Relaxed structures from a DFT study of an O vacancy near the interface of amorphous SiO2 on amorphous InGaZnO4 (model 2)

They can include metastable forms and reference structures, such as a clean host or a free molecule. Learned potentials proposed many of the starting structures, and made any amorphous part.

A reaction's end (Ga20HIn20O149Si35Zn20, charge +1), relaxed in r2SCAN:
245
Lattice="11 0 0 0 11 0 0 0 26.7144" pbc="T T T"
In 10.978 8.987 0.041
Zn 0.359 3.4 0.143
In 8.478 5.729 0.11
O 6.707 1.372 0.179
O 3.519 9.094 0.152
Zn 8.436 0.705 0.52
O 7.487 3.794 0.498
O 6.784 6.897 0.778
O 6.879 9.511 0.866
Zn 5.636 10.965 0.855
H 9.487 2.804 1.015
O 9.772 10.535 0.962
Zn 2.649 7.574 1.235
Ga 2.479 10.522 1.152
O 9.732 7.777 1.309
O 9.293 2.183 1.733
O 3.964 6.267 1.664
Zn 2.406 2.515 1.779
O 1.376 9.167 1.804
O 4.132 0.035 1.878
O 1.006 4.032 1.959
O 9.066 5.28 2.129
O 1.621 0.851 2.233
Zn 10.626 0.662 2.43
Zn 10.703 6.498 2.361
In 8.5 9.145 2.353
In 5.71 6.669 2.599
In 7.796 3.46 2.682
O 3.605 3.36 2.926
O 1.49 6.825 2.905
In 2.852 5.251 3.178
O 6.563 1.994 3.423
O 7.457 7.621 3.49
Ga 4.529 10.254 3.538
O 8.91 10.827 3.49
O 6.72 5.08 3.662
Ga 1.585 8.574 3.651
O 3.486 8.75 3.714
In 0.067 3.647 3.781
O 6.337 10.162 3.784
Ga 8.484 5.969 3.867
Zn 4.775 2.383 4.082
O 0.083 1.659 4.188
Zn 1.863 0.853 4.361
O 9.124 4.037 4.388
O 4.416 6.266 4.404
O 10.074 6.719 4.404
Ga 7.314 0.647 4.476
O 3.832 0.626 4.552
O 0.867 10.014 4.613
Zn 10.046 0.09 5.14
O 1.524 4.655 5.053
Zn 6.852 8.664 5.162
Ga 5.675 5.147 5.363
Ga 3.674 7.708 5.459
O 1.749 7.774 5.533
O 4.505 3.659 5.612
O 8.613 1.34 5.654
O 4.992 8.998 5.967
O 6.601 6.729 6.134
O 8.319 9.556 6.069
O 6.17 0.945 6.249
O 2.259 1.827 6.239
Ga 2.708 3.634 6.153
In 0.203 6.339 6.155
In 9.021 3.252 6.429
O 7.004 4.214 6.396
Ga 1.052 9.487 6.471
In 4.311 0.037 6.552
O 10.95 10.98 6.92
O 3.941 6.642 7.013
O 9.503 5.318 7.057
Zn 7.868 0.4 7.319
Zn 6.145 2.68 7.288
Ga 7.705 5.79 7.319
O 2.66 9.875 7.262
Ga 0.84 1.491 7.433
O 10.863 3.042 7.449
O 10.843 8.318 7.44
Zn 5.517 7.724 7.514
Ga 9.019 8.833 7.578
O 2.745 4.112 7.918
O 8.027 2.28 8.135
O 1.033 6.092 8.19
O 8.174 7.393 8.347
Ga 2.94 5.961 8.376
O 4.388 0.622 8.593
Zn 0.091 4.456 8.775
O 8.35 10.121 8.778
Zn 3.321 2.501 8.871
O 5.371 3.062 9.003
O 5.383 8.758 9.043
O 1.65 1.423 9.082
O 7.174 5.228 9.059
Ga 0.635 7.82 9.232
In 3.492 9.719 9.19
O 2.549 7.737 9.537
Ga 8.587 2.7 9.821
O 4.159 5.764 9.8
Ga 8.693 6.167 9.811
Ga 5.636 4.643 9.92
O 0.489 9.581 10.027
Zn 9.803 10.563 10.031
O 9.948 1.5 10.153
O 9.475 4.383 10.155
O 10.299 7.075 10.23
In 6.991 8.936 10.316
In 5.251 1.343 10.443
Ga 0.68 1.974 10.523
O 3.654 2.633 10.846
O 1.02 3.816 10.785
O 7.334 2.15 11.096
Ga 3.688 7.079 11.133
O 3.469 10.598 11.07
O 7.856 7.114 11.172
O 6.073 10.625 11.312
O 8.704 9.731 11.521
Ga 2.714 3.917 11.652
O 5.888 4.735 11.747
In 1.545 10.109 11.749
Zn 10.551 4.667 11.917
O 5.293 7.872 11.857
O 0.898 1.101 12.105
O 2.973 5.681 12.23
In 9.64 7.941 12.246
O 2.694 8.263 12.271
In 7.61 0.391 12.452
Zn 6.92 3.39 12.669
O 10.771 6.3 12.837
In 6.675 6.408 12.772
In 4.379 9.645 12.771
Zn 1.454 7.043 13.177
O 0.292 9.056 13.303
O 2.56 3.42 13.419
O 6.172 1.839 13.479
O 8.083 4.745 13.504
O 10.337 3.47 13.598
O 9.002 0.755 13.825
O 8.152 7.583 13.824
O 2.435 10.479 13.8
In 0.934 2.097 13.902
O 5.622 10.475 14.183
In 3.453 5.067 14.264
O 5.269 6.211 14.405
Si 1.129 9.848 14.489
Si 9.172 4.114 14.562
Si 5.614 0.992 14.756
O 0.164 0.069 14.995
Si 9.518 0.007 15.129
O 2.165 6.501 15.078
O 4.149 1.518 15.222
Si 8.164 8.121 15.349
O 8.925 9.531 15.305
O 8.287 3.051 15.414
O 4.025 8.233 15.608
O 1.639 2.464 15.741
O 9.856 5.036 15.729
Si 5.294 7.225 15.707
O 6.604 8.123 15.811
O 1.429 8.909 15.761
O 6.599 1.169 16.046
Si 3.166 2.397 16.138
O 3.884 3.967 16.149
Si 2.521 7.763 16.054
O 9.193 0.816 16.48
Si 7.986 1.885 16.486
O 8.919 7.28 16.486
O 5.076 6.211 16.952
Si 9.406 5.86 17.056
Si 4.643 4.732 17.427
O 2.554 7.51 17.635
O 3.184 1.93 17.672
O 8.208 5.113 17.846
O 5.913 3.892 17.882
O 7.993 2.46 17.994
O 10.556 6.152 18.159
O 0.769 0.749 18.41
Si 7.413 3.872 18.497
O 3.616 4.813 18.645
Si 2.036 1.744 18.788
Si 2.586 7.894 19.207
O 1.402 3.154 19.261
O 9.874 9.762 19.272
O 3.013 9.426 19.485
Si 10.877 0.028 19.571
Si 10.856 6.523 19.716
O 1.139 7.499 19.787
O 2.907 1.057 19.974
O 3.663 7.015 20.014
O 7.432 3.943 20.108
Si 3.792 5.421 20.145
O 9.969 1.119 20.38
O 9.689 7.405 20.442
O 0.118 5.116 20.504
Si 2.575 10.583 20.54
Si 9.299 8.97 20.614
O 0.978 10.476 20.64
Si 1.26 3.966 20.652
O 5.243 5.174 20.733
O 2.646 4.722 21.033
O 7.707 9.055 20.983
Si 6.524 4.446 21.352
Si 9.447 0.563 21.818
O 1.013 2.841 21.795
O 7.824 0.551 21.919
O 9.842 9.943 21.858
O 3.193 10.482 22.006
O 5.995 3.186 22.216
Si 7.263 10.036 22.23
O 7.294 5.496 22.283
O 5.67 9.936 22.32
O 10.12 1.446 22.989
Si 4.412 10.643 23.028
Si 0.51 2.254 23.199
O 4.838 1.151 23.406
O 9.604 5.022 23.373
O 8.787 7.419 23.355
Si 8.237 5.896 23.525
Si 5.398 2.643 23.591
O 7.846 9.751 23.734
O 1.468 1.315 24.125
O 0.433 3.507 24.206
O 4.125 3.517 24.157
O 0.95 6.049 24.227
Si 10.778 4.946 24.444
Si 8.886 8.675 24.366
O 3.946 9.934 24.398
O 6.559 2.749 24.739
O 3.241 7.366 24.809
O 10.337 9.156 24.817
O 7.589 5.632 24.959
Si 2.055 6.404 25.357
Si 4.022 8.673 25.388
O 5.596 8.306 25.511
Si 3.646 3.65 25.693
Si 1.408 1.465 25.766
O 8.207 8.178 25.787
O 2.703 4.956 25.88
O 10.323 4.901 26.031
O 2.826 2.305 26.241
Si 6.437 2.927 26.347
O 1.506 10.951 26.338
O 1.306 7.168 26.568
Si 6.797 8.221 26.554
O 4.958 3.543 26.654

A reaction's end (Ga20HIn20O149Si35Zn20, charge +1), relaxed in r2SCAN:
245
Lattice="11 0 0 0 11 0 0 0 26.7144" pbc="T T T"
In 10.977 9.042 0.083
O 6.766 1.393 0.184
O 3.588 9.038 0.18
Zn 8.64 1.04 0.44
O 7.193 3.882 0.54
O 6.67 6.89 0.74
O 6.856 9.483 0.826
O 9.746 10.629 0.93
Zn 5.721 10.998 0.884
Zn 10.51 3.965 0.981
Ga 2.532 10.509 1.136
Zn 2.655 7.554 1.237
O 9.744 7.931 1.405
O 9.483 2.406 1.585
Zn 2.297 2.578 1.75
O 3.953 6.232 1.693
O 1.434 9.176 1.815
O 4.174 0.042 1.861
O 9.096 5.305 1.995
O 1.593 0.863 2.123
O 1.002 4.1 2.168
In 8.45 9.277 2.323
Zn 10.573 0.803 2.399
Zn 10.695 6.674 2.429
In 7.877 3.408 2.607
In 5.705 6.67 2.607
O 1.508 6.857 2.947
O 3.492 3.32 2.999
In 2.846 5.26 3.213
O 6.592 2.011 3.409
O 7.475 7.624 3.447
Ga 4.579 10.252 3.519
O 8.929 10.914 3.495
O 6.76 5.064 3.622
Ga 1.643 8.608 3.652
O 3.546 8.744 3.711
O 6.394 10.176 3.744
Ga 8.493 5.956 3.809
Zn 4.794 2.396 4.033
In 0.143 3.659 4.028
O 0.149 1.651 4.205
Zn 1.918 0.849 4.284
O 9.138 4.042 4.353
O 4.446 6.258 4.421
O 10.079 6.674 4.41
O 3.864 0.622 4.524
Ga 7.345 0.68 4.48
O 0.921 10.037 4.613
Zn 10.082 0.102 5.133
Zn 6.899 8.659 5.134
O 1.595 4.719 5.155
Ga 5.737 5.145 5.333
Ga 3.714 7.718 5.466
O 1.787 7.801 5.547
O 4.58 3.648 5.615
O 8.649 1.359 5.671
O 5.038 9.017 5.952
O 8.361 9.562 6.043
O 6.64 6.741 6.116
O 6.198 0.957 6.233
O 2.323 1.843 6.242
Ga 2.796 3.644 6.184
In 0.234 6.384 6.177
In 9.016 3.27 6.437
O 7.043 4.234 6.4
In 4.329 0.061 6.538
Ga 1.092 9.507 6.468
O 10.984 10.992 6.916
O 3.969 6.672 7.028
O 9.538 5.331 7.073
Zn 7.889 0.424 7.32
Zn 6.144 2.701 7.272
Ga 7.736 5.817 7.316
O 2.698 9.892 7.262
Ga 0.878 1.508 7.407
O 10.899 3.063 7.389
O 10.869 8.332 7.432
Zn 5.559 7.744 7.499
Ga 9.044 8.855 7.565
O 2.799 4.131 7.94
O 8.032 2.299 8.142
O 1.056 6.104 8.205
O 8.2 7.417 8.342
Ga 2.965 5.984 8.383
O 4.419 0.637 8.588
Zn 0.08 4.471 8.742
O 8.367 10.139 8.763
Zn 3.339 2.505 8.881
O 5.397 3.079 9.003
O 5.413 8.767 9.035
O 1.661 1.444 9.071
O 7.191 5.255 9.052
Ga 0.652 7.831 9.237
In 3.529 9.728 9.184
O 2.566 7.754 9.54
Ga 8.592 2.709 9.829
O 4.183 5.785 9.806
Ga 8.71 6.18 9.812
Ga 5.656 4.662 9.914
O 0.491 9.592 10.016
Zn 9.809 10.577 10.03
O 9.959 1.512 10.134
O 9.488 4.391 10.148
O 10.313 7.087 10.233
In 7.009 8.945 10.311
In 5.282 1.361 10.435
Ga 0.688 1.982 10.513
O 1.03 3.819 10.788
O 3.676 2.634 10.85
O 7.348 2.152 11.11
Ga 3.697 7.085 11.138
O 3.471 10.598 11.062
O 7.865 7.12 11.172
O 6.075 10.63 11.302
O 8.707 9.739 11.515
Ga 2.723 3.914 11.65
O 5.907 4.741 11.742
In 1.549 10.113 11.735
Zn 10.562 4.665 11.918
O 5.299 7.88 11.86
O 0.896 1.103 12.094
O 2.978 5.68 12.226
In 9.644 7.947 12.248
O 2.694 8.262 12.272
In 7.595 0.384 12.465
Zn 6.917 3.392 12.678
O 10.768 6.298 12.84
In 6.679 6.413 12.772
In 4.373 9.648 12.764
Zn 1.456 7.034 13.162
O 0.289 9.067 13.283
O 2.564 3.414 13.416
O 6.154 1.848 13.484
O 8.075 4.739 13.525
O 10.332 3.462 13.598
O 8.981 0.714 13.843
O 8.154 7.582 13.824
O 2.433 10.486 13.792
In 0.936 2.092 13.894
O 5.61 10.482 14.171
In 3.453 5.063 14.259
O 5.266 6.211 14.399
Si 1.126 9.849 14.474
Si 9.167 4.096 14.57
Si 5.598 0.994 14.758
O 0.163 0.067 14.99
O 2.156 6.492 15.063
Si 9.521 10.975 15.142
O 4.142 1.52 15.251
O 8.967 9.485 15.336
O 8.292 3.02 15.416
Si 8.153 8.103 15.356
O 4.009 8.233 15.59
O 1.626 2.461 15.738
O 9.844 5.01 15.748
Si 5.284 7.234 15.695
O 1.416 8.902 15.741
O 6.584 8.149 15.785
O 6.596 1.141 16.039
Si 2.506 7.757 16.034
Si 3.148 2.405 16.151
O 3.858 3.98 16.152
O 9.189 0.783 16.49
Si 7.982 1.85 16.482
O 8.837 7.221 16.505
O 5.072 6.223 16.945
Si 9.384 5.825 17.077
Si 4.638 4.743 17.418
O 2.537 7.502 17.614
O 3.151 1.962 17.694
O 5.911 3.884 17.824
O 8.234 5.054 17.916
O 7.969 2.409 17.993
O 10.551 6.166 18.147
O 0.732 0.796 18.433
Si 7.384 3.815 18.5
O 3.632 4.825 18.653
Si 2.009 1.776 18.816
Si 2.561 7.921 19.176
O 1.385 3.183 19.308
O 9.842 9.79 19.271
O 2.973 9.461 19.426
Si 10.844 0.054 19.584
Si 10.841 6.557 19.699
O 1.112 7.545 19.762
O 2.878 1.077 19.999
O 3.636 7.054 19.995
O 7.318 3.814 20.108
Si 3.79 5.464 20.142
O 9.927 1.127 20.41
O 9.663 7.423 20.418
O 0.112 5.17 20.511
Si 2.549 10.586 20.524
Si 9.274 8.982 20.605
O 0.952 10.492 20.639
Si 1.248 4.025 20.681
O 5.249 5.254 20.729
O 2.649 4.764 21.04
O 7.686 9.049 20.986
Si 6.476 4.432 21.344
Si 9.415 0.55 21.844
O 0.96 2.954 21.861
O 9.825 9.936 21.86
O 7.796 0.516 21.99
O 3.191 10.418 21.971
O 7.393 5.448 22.169
O 5.844 3.266 22.269
Si 7.247 9.987 22.265
O 5.656 9.887 22.365
O 10.093 1.442 23.005
Si 4.378 10.602 23.025
Si 0.485 2.246 23.211
O 4.79 1.123 23.368
O 9.605 4.878 23.427
O 8.876 7.317 23.373
Si 8.263 5.809 23.471
Si 5.249 2.64 23.611
O 7.84 9.633 23.744
O 1.503 1.21 23.971
O 3.907 3.397 24.193
O 0.909 5.934 24.304
O 0.399 3.362 24.381
Si 8.897 8.58 24.384
O 3.886 9.915 24.398
Si 10.748 4.824 24.541
O 6.385 2.782 24.776
O 7.463 5.557 24.826
O 3.18 7.352 24.826
O 10.314 9.124 24.857
Si 2.012 6.378 25.406
O 5.592 8.299 25.426
Si 4.004 8.646 25.382
Si 1.329 1.199 25.593
Si 3.414 3.551 25.722
O 8.186 8.041 25.789
H 10.967 1.586 26.021
O 2.698 4.971 25.957
O 10.157 4.914 26.07
O 1.616 10.755 26.235
O 2.366 2.356 26.258
Si 6.262 2.887 26.388
Si 6.752 8.214 26.518
O 1.264 7.16 26.608
O 4.691 3.232 26.698
In 8.249 5.699 26.71

A reaction's end (Ga20HIn20O149Si35Zn20, charge +1), relaxed in r2SCAN:
245
Lattice="11 0 0 0 11 0 0 0 26.7144" pbc="T T T"
O 4.87 3.503 0.006
In 8.332 5.483 0.001
In 0.013 9.072 0.117
O 3.775 9.217 0.142
O 6.538 1.248 0.412
Zn 10.839 3.103 0.362
O 7.383 3.661 0.543
Zn 5.421 10.65 0.585
O 9.886 10.949 0.617
O 6.74 6.731 0.737
O 6.797 9.334 0.87
Zn 8.267 0.954 1.24
Zn 2.712 7.734 1.248
Ga 2.489 10.71 1.234
O 9.81 8.228 1.611
Zn 2.384 2.692 1.675
O 3.897 6.328 1.656
O 9.537 2.443 1.772
O 1.492 9.276 1.806
O 4.162 0.117 1.903
O 0.993 4.118 1.975
O 9.006 5.456 2.081
O 1.618 1.015 2.286
Zn 10.606 6.644 2.374
Zn 10.645 0.888 2.474
In 8.22 9.168 2.51
In 5.669 6.584 2.572
In 7.915 3.502 2.67
O 3.547 3.439 2.949
O 1.411 6.921 2.912
O 8.775 0.074 3.098
In 2.743 5.32 3.148
O 6.585 2.1 3.446
O 7.323 7.598 3.546
Ga 4.552 10.295 3.522
In 0.062 3.665 3.746
O 6.715 5.063 3.66
Ga 1.569 8.639 3.656
O 3.486 8.805 3.737
O 6.376 10.183 3.804
Ga 8.444 6.005 3.88
Zn 4.762 2.456 4.008
O 0.091 1.705 4.317
Zn 1.895 0.93 4.381
O 9.147 4.107 4.395
O 4.386 6.269 4.396
Ga 7.237 0.739 4.5
O 9.998 6.787 4.453
O 3.869 0.666 4.551
O 0.813 10.066 4.61
Zn 10.066 0.105 5.147
O 1.504 4.694 5.073
Zn 6.818 8.659 5.242
Ga 5.666 5.153 5.345
Ga 3.672 7.731 5.445
O 1.744 7.827 5.528
O 8.625 1.309 5.612
O 4.525 3.657 5.634
O 8.428 9.531 5.923
O 4.992 9.021 5.993
Ga 2.714 3.669 6.144
In 0.201 6.361 6.134
O 6.573 6.727 6.155
O 6.186 0.959 6.251
O 2.297 1.846 6.261
In 9.039 3.259 6.398
O 7.03 4.227 6.368
Ga 1.05 9.507 6.474
In 4.299 0.077 6.551
O 3.909 6.663 7.002
O 10.954 10.995 6.951
O 9.518 5.317 7.094
Zn 7.876 0.456 7.329
Zn 6.123 2.729 7.26
Ga 7.71 5.795 7.312
O 2.657 9.909 7.258
Ga 0.857 1.506 7.435
O 10.862 3.041 7.434
O 10.848 8.331 7.43
Zn 5.48 7.703 7.542
Ga 9.027 8.847 7.509
O 2.753 4.131 7.913
O 8.033 2.314 8.107
O 1.025 6.108 8.179
O 8.175 7.423 8.314
Ga 2.927 5.974 8.374
O 4.395 0.636 8.59
Zn 0.021 4.498 8.719
O 8.352 10.139 8.701
Zn 3.321 2.526 8.87
O 5.38 3.077 8.992
O 7.167 5.257 9.05
O 5.374 8.766 9.049
O 1.658 1.441 9.089
Ga 0.632 7.83 9.218
In 3.486 9.735 9.184
O 2.546 7.747 9.526
Ga 8.587 2.715 9.804
O 4.169 5.787 9.785
Ga 8.69 6.189 9.794
Ga 5.635 4.654 9.917
O 0.493 9.593 10.007
Zn 9.807 10.568 9.974
O 9.942 1.505 10.128
O 9.468 4.397 10.143
O 10.294 7.09 10.217
In 6.986 8.939 10.305
In 5.253 1.355 10.437
Ga 0.669 1.987 10.518
O 3.674 2.66 10.84
O 1.014 3.818 10.803
O 7.338 2.16 11.08
Ga 3.691 7.085 11.127
O 3.468 10.609 11.065
O 7.854 7.124 11.161
O 6.077 10.633 11.295
O 8.708 9.739 11.469
Ga 2.704 3.917 11.656
O 5.901 4.742 11.741
In 1.54 10.118 11.737
Zn 10.548 4.668 11.915
O 5.294 7.876 11.857
O 0.889 1.106 12.098
O 2.98 5.681 12.225
In 9.643 7.952 12.231
O 2.689 8.265 12.255
In 7.621 0.397 12.425
Zn 6.923 3.393 12.666
O 10.767 6.306 12.824
In 6.68 6.413 12.769
In 4.372 9.647 12.763
Zn 1.46 7.031 13.157
O 0.29 9.063 13.285
O 2.565 3.414 13.421
O 6.183 1.834 13.467
O 8.086 4.743 13.513
O 10.337 3.464 13.597
O 9.002 0.714 13.816
O 8.159 7.587 13.813
O 2.438 10.477 13.79
In 0.937 2.093 13.902
O 5.618 10.47 14.17
In 3.464 5.057 14.261
O 5.278 6.199 14.402
Si 1.133 9.841 14.477
Si 9.174 4.103 14.566
Si 5.62 0.986 14.744
O 0.172 0.061 14.989
O 2.166 6.489 15.055
Si 9.527 10.981 15.124
O 4.16 1.522 15.213
Si 8.17 8.103 15.349
O 8.957 9.499 15.322
O 8.291 3.032 15.409
O 4.027 8.219 15.597
O 1.646 2.449 15.742
O 9.862 5.011 15.743
Si 5.299 7.217 15.702
O 1.433 8.895 15.743
O 6.605 8.123 15.797
O 6.606 1.148 16.034
Si 2.521 7.746 16.037
Si 3.173 2.386 16.14
O 3.881 3.962 16.154
O 9.201 0.796 16.469
Si 7.993 1.861 16.477
O 8.892 7.238 16.488
O 5.085 6.203 16.949
Si 9.413 5.836 17.072
Si 4.664 4.719 17.422
O 2.555 7.472 17.613
O 3.198 1.907 17.671
O 5.942 3.873 17.836
O 8.243 5.074 17.89
O 8.003 2.421 17.989
O 10.569 6.159 18.16
O 0.782 0.746 18.432
Si 7.422 3.829 18.499
O 3.667 4.781 18.665
Si 2.065 1.724 18.803
Si 2.617 7.864 19.183
O 1.451 3.14 19.278
O 9.895 9.755 19.303
O 3.025 9.404 19.435
Si 10.9 0.019 19.595
Si 10.886 6.505 19.72
O 1.186 7.456 19.791
O 2.939 1.021 19.981
O 3.719 7.006 19.98
O 7.393 3.855 20.108
Si 3.829 5.414 20.156
O 10.004 1.102 20.426
O 0.13 5.09 20.497
O 9.743 7.396 20.469
Si 2.603 10.537 20.523
O 1.009 10.444 20.641
Si 1.29 3.961 20.662
Si 9.351 8.957 20.654
O 5.259 5.154 20.786
O 2.66 4.747 21.038
O 7.765 9.03 21.03
Si 6.569 4.447 21.371
O 1.059 2.841 21.809
Si 9.507 0.547 21.876
O 9.9 9.925 21.902
O 7.89 0.517 22.02
O 3.229 10.369 21.981
O 7.438 5.544 22.151
O 5.729 9.955 22.308
Si 7.324 9.996 22.285
O 6.099 3.272 22.371
O 10.177 1.461 23.024
Si 4.449 10.651 22.975
O 4.758 1.205 23.241
Si 0.574 2.264 23.223
O 9.637 4.909 23.418
O 8.928 7.342 23.417
Si 8.3 5.84 23.478
Si 5.369 2.634 23.639
O 7.859 9.628 23.786
O 1.508 1.3 24.146
O 0.564 3.514 24.244
O 4.103 3.519 24.201
O 0.87 6.084 24.362
Si 8.935 8.596 24.435
O 4.087 9.983 24.397
Si 10.788 4.884 24.528
O 7.506 5.538 24.833
O 3.163 7.491 24.816
O 6.434 2.528 24.872
O 10.349 9.162 24.902
Si 4.112 8.692 25.35
Si 2.029 6.487 25.415
O 5.654 8.174 25.427
Si 3.6 3.719 25.721
Si 1.336 1.51 25.781
O 8.268 8.018 25.845
O 2.778 5.093 25.891
O 10.233 4.773 26.072
O 2.668 2.454 26.29
O 1.594 10.997 26.363
Si 6.299 2.745 26.475
Si 6.811 8.066 26.534
H 10.231 0.533 26.633
O 1.319 7.272 26.642

A reaction's end (Ga20HIn20O149Si35Zn20, charge +1), relaxed in HSE06:
245
Lattice="11 0 0 0 11 0 0 0 26.7144" pbc="T T T"
In 10.983 9.046 0.083
O 6.746 1.355 0.175
O 3.607 9.054 0.151
Zn 8.636 1.039 0.416
O 7.184 3.837 0.534
O 6.684 6.853 0.727
O 6.862 9.438 0.83
Zn 5.698 10.93 0.83
O 9.749 10.632 0.915
Zn 10.494 3.967 0.988
Ga 2.532 10.535 1.13
Zn 2.679 7.576 1.222
O 9.784 7.961 1.432
O 9.463 2.404 1.567
O 3.972 6.26 1.713
Zn 2.286 2.609 1.756
O 1.459 9.188 1.803
O 4.18 0.029 1.857
O 9.077 5.304 1.972
O 1.602 0.884 2.115
O 0.98 4.118 2.181
In 8.466 9.276 2.312
Zn 10.574 0.815 2.381
Zn 10.717 6.674 2.428
In 7.881 3.4 2.609
In 5.728 6.663 2.604
O 1.53 6.877 2.949
O 3.482 3.352 3.005
In 2.862 5.29 3.22
O 6.597 2.029 3.429
O 7.48 7.625 3.436
Ga 4.576 10.273 3.524
O 8.922 10.902 3.484
O 6.771 5.069 3.621
Ga 1.664 8.626 3.646
O 3.554 8.766 3.732
Ga 8.502 5.954 3.78
O 6.383 10.183 3.762
Zn 4.786 2.412 4.037
In 0.157 3.667 4.044
O 0.143 1.664 4.179
Zn 1.913 0.861 4.301
O 9.149 4.035 4.332
O 4.459 6.274 4.423
O 10.086 6.651 4.397
O 3.869 0.631 4.544
Ga 7.344 0.676 4.47
O 0.933 10.043 4.61
Zn 10.087 0.114 5.121
Zn 6.902 8.662 5.135
O 1.595 4.738 5.151
Ga 5.748 5.157 5.331
Ga 3.72 7.729 5.471
O 1.791 7.82 5.546
O 4.582 3.676 5.608
O 8.638 1.35 5.659
O 5.045 9.017 5.969
O 6.638 6.734 6.127
O 8.36 9.56 6.052
O 2.3 1.885 6.222
Ga 2.803 3.671 6.181
In 0.245 6.415 6.157
O 6.195 0.962 6.251
In 8.992 3.259 6.403
O 7.053 4.236 6.398
Ga 1.105 9.526 6.469
In 4.352 0.047 6.551
O 0.005 0.013 6.899
O 3.951 6.695 7.038
O 9.547 5.332 7.055
Zn 7.889 0.419 7.316
Zn 6.152 2.708 7.284
O 10.867 3.066 7.335
Ga 7.744 5.814 7.317
O 2.709 9.907 7.272
Ga 0.875 1.537 7.397
O 10.876 8.354 7.43
Zn 5.55 7.738 7.512
Ga 9.049 8.856 7.568
O 2.819 4.153 7.932
O 8.041 2.303 8.139
O 1.041 6.116 8.184
O 8.217 7.408 8.325
Ga 2.949 5.998 8.391
O 4.409 0.642 8.597
Zn 10.935 4.537 8.62
O 8.37 10.133 8.765
Zn 3.324 2.535 8.903
O 5.402 3.093 9.013
O 5.419 8.777 9.045
O 1.635 1.502 9.067
O 7.174 5.283 9.051
Ga 0.64 7.843 9.241
In 3.536 9.723 9.191
O 2.548 7.755 9.542
Ga 8.592 2.712 9.828
O 4.172 5.8 9.814
Ga 8.684 6.208 9.821
Ga 5.646 4.681 9.919
O 0.479 9.596 10.033
Zn 9.798 10.584 10.043
O 9.48 4.406 10.119
O 9.953 1.521 10.153
O 10.289 7.109 10.228
In 6.996 8.975 10.324
In 5.289 1.38 10.417
Ga 0.678 1.996 10.534
O 3.7 2.65 10.864
O 1.033 3.796 10.887
O 7.349 2.163 11.111
O 3.45 10.567 11.064
Ga 3.678 7.077 11.159
O 7.841 7.148 11.176
O 6.068 10.66 11.289
O 8.683 9.748 11.523
Ga 2.727 3.895 11.697
O 5.929 4.764 11.739
In 1.535 10.108 11.745
Zn 10.567 4.671 11.925
O 5.272 7.885 11.881
O 0.9 1.099 12.107
O 2.988 5.665 12.252
In 9.62 7.96 12.253
O 2.67 8.252 12.275
In 7.575 0.398 12.466
Zn 6.907 3.401 12.688
O 10.744 6.319 12.822
In 6.662 6.43 12.779
In 4.343 9.644 12.766
Zn 1.431 7.04 13.184
O 0.277 9.064 13.287
O 6.158 1.847 13.493
O 2.591 3.41 13.463
O 10.325 3.45 13.611
O 8.066 4.726 13.562
O 8.133 7.584 13.83
O 2.417 10.472 13.793
O 8.935 0.658 13.871
In 0.94 2.104 13.896
O 5.576 10.487 14.155
In 3.448 5.077 14.284
O 5.26 6.214 14.414
Si 1.11 9.846 14.477
Si 9.163 4.074 14.588
Si 5.591 0.988 14.756
O 0.143 0.056 14.992
O 2.151 6.5 15.069
Si 9.507 10.941 15.161
O 4.146 1.529 15.259
O 8.306 2.99 15.437
Si 8.142 8.081 15.369
O 8.987 9.441 15.371
O 4.004 8.23 15.604
O 1.625 2.435 15.742
Si 5.277 7.233 15.709
O 1.411 8.902 15.742
O 9.852 4.983 15.761
O 6.575 8.149 15.798
O 6.59 1.117 16.035
Si 2.501 7.762 16.041
Si 3.146 2.403 16.154
O 3.842 3.983 16.166
O 9.171 0.744 16.509
Si 7.973 1.818 16.489
O 8.8 7.17 16.504
O 5.059 6.221 16.953
Si 9.388 5.797 17.084
Si 4.642 4.737 17.422
O 2.529 7.498 17.615
O 3.154 1.962 17.695
O 5.928 3.887 17.788
O 8.268 5.01 17.941
O 7.945 2.373 18.001
O 10.554 6.173 18.139
O 0.744 0.796 18.437
Si 7.382 3.789 18.495
O 3.665 4.809 18.677
Si 2.02 1.771 18.819
Si 2.566 7.914 19.174
O 1.401 3.175 19.319
O 9.858 9.792 19.261
O 2.978 9.452 19.419
Si 10.857 0.052 19.581
Si 10.847 6.555 19.69
O 1.122 7.533 19.764
O 2.893 1.065 19.991
O 3.645 7.05 19.988
O 7.282 3.795 20.098
Si 3.796 5.465 20.157
O 9.939 1.122 20.403
O 9.676 7.427 20.406
O 0.112 5.165 20.494
Si 2.561 10.576 20.514
Si 9.288 8.984 20.589
O 0.965 10.489 20.634
Si 1.25 4.028 20.68
O 5.241 5.262 20.776
O 2.642 4.777 21.042
O 7.702 9.05 20.966
Si 6.476 4.425 21.346
Si 9.426 0.545 21.833
O 9.834 9.934 21.844
O 0.957 2.97 21.866
O 7.811 0.509 21.982
O 3.209 10.401 21.955
O 7.419 5.434 22.144
Si 7.269 9.98 22.249
O 5.862 3.259 22.276
O 5.679 9.884 22.342
O 10.1 1.438 22.993
Si 4.399 10.591 23
Si 0.482 2.25 23.206
O 4.796 1.113 23.346
O 9.615 4.879 23.424
O 8.88 7.307 23.367
Si 8.271 5.801 23.453
Si 5.256 2.624 23.604
O 7.857 9.62 23.729
O 1.503 1.22 23.962
O 3.919 3.384 24.183
O 0.915 5.921 24.312
O 0.383 3.354 24.384
Si 8.902 8.565 24.38
O 3.923 9.9 24.374
Si 10.748 4.821 24.544
O 6.383 2.749 24.776
O 7.456 5.54 24.795
O 3.186 7.354 24.805
O 10.314 9.104 24.866
Si 2.026 6.38 25.396
O 5.601 8.272 25.428
Si 4.019 8.638 25.363
Si 1.334 1.215 25.582
Si 3.423 3.552 25.705
O 8.192 8.021 25.779
O 2.732 4.981 25.938
H 10.972 1.589 26.013
O 10.145 4.91 26.064
O 2.359 2.379 26.243
O 1.633 10.778 26.226
Si 6.25 2.845 26.384
Si 6.764 8.178 26.512
O 1.289 7.164 26.597
O 4.687 3.215 26.687
In 8.215 5.634 26.678
